Relaxed point defects in TiW3 (Fm-3m)

Each is one defect in a periodic cell, named by the atoms that it adds and removes. Nearby atoms may have rearranged, and its site needn't be the most stable one. Unless it was free, the lattice is the bulk crystal's, which may come from another functional.

Fe in place of one W atom (FeTi16W47, net moment 0.1 μB), relaxed in r2SCAN:
64
Lattice="-6.3196 6.3196 -6.3196 6.3196 6.3196 -6.3196 6.3196 -6.3196 -6.3196" pbc="T T T"
W 4.749 4.747 -17.373
W 3.16 3.159 -15.789
Ti 6.323 3.164 -15.797
Ti 3.166 6.321 -15.797
W 1.584 1.582 -14.206
W 4.739 1.577 -14.213
W 7.903 1.582 -14.218
W 1.579 4.737 -14.213
W 4.737 4.736 -14.212
W 1.584 7.902 -14.218
Ti 0.032 0.03 -12.61
W 3.165 0.001 -12.639
Ti 6.322 0.002 -12.638
W 9.492 0.005 -12.635
Ti 3.136 3.134 -12.61
W 0.003 3.163 -12.639
W 6.315 3.159 -12.635
Ti 0.003 6.32 -12.638
W 3.16 6.313 -12.635
W 0.007 9.49 -12.635
W 1.584 -1.566 -11.058
W 4.739 -1.573 -11.063
W 7.903 -1.578 -11.058
W -1.565 1.582 -11.058
Fe 1.584 1.582 -11.058
W 4.733 1.582 -11.058
W 7.904 1.582 -11.058
W -1.571 4.737 -11.063
W 1.584 4.731 -11.058
W 4.738 4.737 -11.053
W -1.576 7.902 -11.058
W 1.584 7.902 -11.058
Ti 6.323 -3.157 -9.476
W 3.16 -3.149 -9.481
W 0.003 0.001 -9.477
Ti 3.136 0.03 -9.506
W 6.315 0.005 -9.481
Ti 0.032 3.134 -9.506
W -3.147 3.159 -9.481
W 3.165 3.163 -9.477
Ti 6.322 3.162 -9.478
Ti -3.156 6.321 -9.476
W 0.007 6.313 -9.481
Ti 3.164 6.32 -9.478
W 4.749 -4.733 -7.893
W 1.579 -1.573 -7.903
W 4.737 -1.572 -7.904
W -1.571 1.577 -7.903
W 1.584 1.582 -7.909
W 4.738 1.587 -7.903
W -4.731 4.747 -7.893
W -1.57 4.736 -7.904
W 1.589 4.737 -7.903
W 4.75 4.748 -7.892
Ti 3.166 -3.157 -6.319
Ti 0.003 0.002 -6.32
W 3.16 0.005 -6.327
Ti -3.156 3.164 -6.319
W 0.007 3.159 -6.327
Ti 3.164 3.162 -6.32
W 1.584 -1.578 -4.738
W -1.576 1.582 -4.738
W 1.584 1.582 -4.738
W 0.007 0.005 -3.15

Ca in place of one Ti atom (CaTi15W48), relaxed in r2SCAN:
64
Lattice="-6.3196 6.3196 -6.3196 6.3196 6.3196 -6.3196 6.3196 -6.3196 -6.3196" pbc="T T T"
W 4.713 4.711 -17.346
W 3.164 3.162 -15.797
Ti 6.324 3.16 -15.796
Ti 3.162 6.322 -15.796
W 1.615 1.613 -14.248
W 4.752 1.584 -14.219
W 7.896 1.584 -14.219
W 1.585 4.75 -14.219
W 4.742 4.74 -14.21
W 1.585 7.894 -14.219
Ca 0.004 0.002 -12.638
W 3.187 0.002 -12.638
Ti 6.323 0.002 -12.638
W 9.461 0.002 -12.638
W 0.004 3.185 -12.638
Ti 3.165 3.163 -12.638
W 6.324 3.162 -12.638
Ti 0.004 6.322 -12.638
W 3.164 6.322 -12.638
W 0.004 9.459 -12.638
W 4.752 -1.579 -11.056
W 7.896 -1.579 -11.056
W 4.752 1.584 -11.056
W 7.896 1.584 -11.056
W -1.578 4.75 -11.056
W 1.585 4.75 -11.056
W 4.742 4.74 -11.066
W -1.578 7.894 -11.056
W 1.585 7.894 -11.056
W 1.615 -1.608 -11.027
W -1.607 1.613 -11.027
W 1.615 1.613 -11.027
W 3.164 -3.157 -9.478
Ti 6.324 -3.156 -9.48
W 0.004 0.002 -9.455
Ti 3.165 0.002 -9.476
W 6.324 0.002 -9.478
W -3.156 3.162 -9.478
Ti 0.004 3.163 -9.476
W 3.163 3.162 -9.478
Ti 6.324 3.161 -9.479
Ti -3.155 6.322 -9.48
W 0.004 6.322 -9.478
Ti 3.162 6.322 -9.479
W 4.713 -4.706 -7.929
W 1.585 -1.579 -7.89
W 4.742 -1.57 -7.9
W -1.578 1.584 -7.89
W 1.585 1.584 -7.89
W 4.742 1.574 -7.9
W -4.705 4.711 -7.929
W -1.568 4.74 -7.9
W 1.576 4.74 -7.9
W 4.713 4.711 -7.929
Ti 3.162 -3.156 -6.318
Ti 0.004 0.002 -6.318
W 3.164 0.002 -6.318
Ti -3.155 3.16 -6.318
W 0.004 3.162 -6.318
Ti 3.162 3.161 -6.318
W 1.585 -1.579 -4.746
W -1.578 1.584 -4.746
W 1.585 1.584 -4.746
W 0.004 0.002 -3.181

Ca in place of one W atom (CaTi16W47), relaxed in r2SCAN:
64
Lattice="-6.3196 6.3196 -6.3196 6.3196 6.3196 -6.3196 6.3196 -6.3196 -6.3196" pbc="T T T"
W 6.26 6.26 -15.739
W 4.74 4.74 -14.219
W 7.902 4.736 -14.215
W 4.736 7.902 -14.215
Ti 3.182 3.182 -12.662
Ti 6.334 0.001 -12.638
W 6.327 3.161 -12.64
Ti 9.465 3.158 -12.638
Ti 0.001 6.334 -12.638
W 3.161 6.327 -12.64
Ti 3.158 9.465 -12.638
Ca 1.58 1.58 -11.059
W 4.763 1.58 -11.059
W 7.9 1.58 -11.059
W 11.036 1.58 -11.059
W 4.744 4.744 -11.062
W 1.58 4.763 -11.059
W 1.58 7.9 -11.059
W 1.58 11.036 -11.059
Ti 3.182 -0.022 -9.457
W 6.327 -0.001 -9.479
Ti 9.465 0.001 -9.481
Ti -0.022 3.182 -9.457
Ti 6.334 3.158 -9.481
W 9.472 3.161 -9.479
W -0.001 6.327 -9.479
Ti 3.158 6.334 -9.481
W 6.319 6.319 -9.487
Ti 0.001 9.465 -9.481
W 3.161 9.472 -9.479
W 3.219 3.219 -9.42
W 4.74 -1.58 -7.9
W 7.902 -1.576 -7.903
W 1.58 1.58 -7.876
W 4.744 1.578 -7.896
W 7.9 1.58 -7.9
W -1.58 4.74 -7.9
W 1.578 4.744 -7.896
W 4.74 4.74 -7.899
W 7.897 4.736 -7.903
W -1.576 7.902 -7.903
W 1.58 7.9 -7.9
W 4.736 7.897 -7.903
W 6.26 -3.1 -6.379
W -3.1 6.26 -6.379
Ti 0.001 0.001 -6.305
W 3.161 -0.001 -6.312
W -0.001 3.161 -6.312
Ti 3.158 3.158 -6.305
W 6.319 3.152 -6.32
W 3.152 6.319 -6.32
Ti 6.297 6.297 -6.342
W 1.58 -1.58 -4.74
W 4.736 -1.576 -4.737
W -1.58 1.58 -4.74
W 1.58 1.58 -4.74
W 4.74 1.58 -4.74
W -1.576 4.736 -4.737
W 1.58 4.74 -4.74
W 4.736 4.736 -4.742
Ti 3.158 0.001 -3.174
Ti 0.001 3.158 -3.174
W 3.161 3.161 -3.168
W 1.58 1.58 -1.603
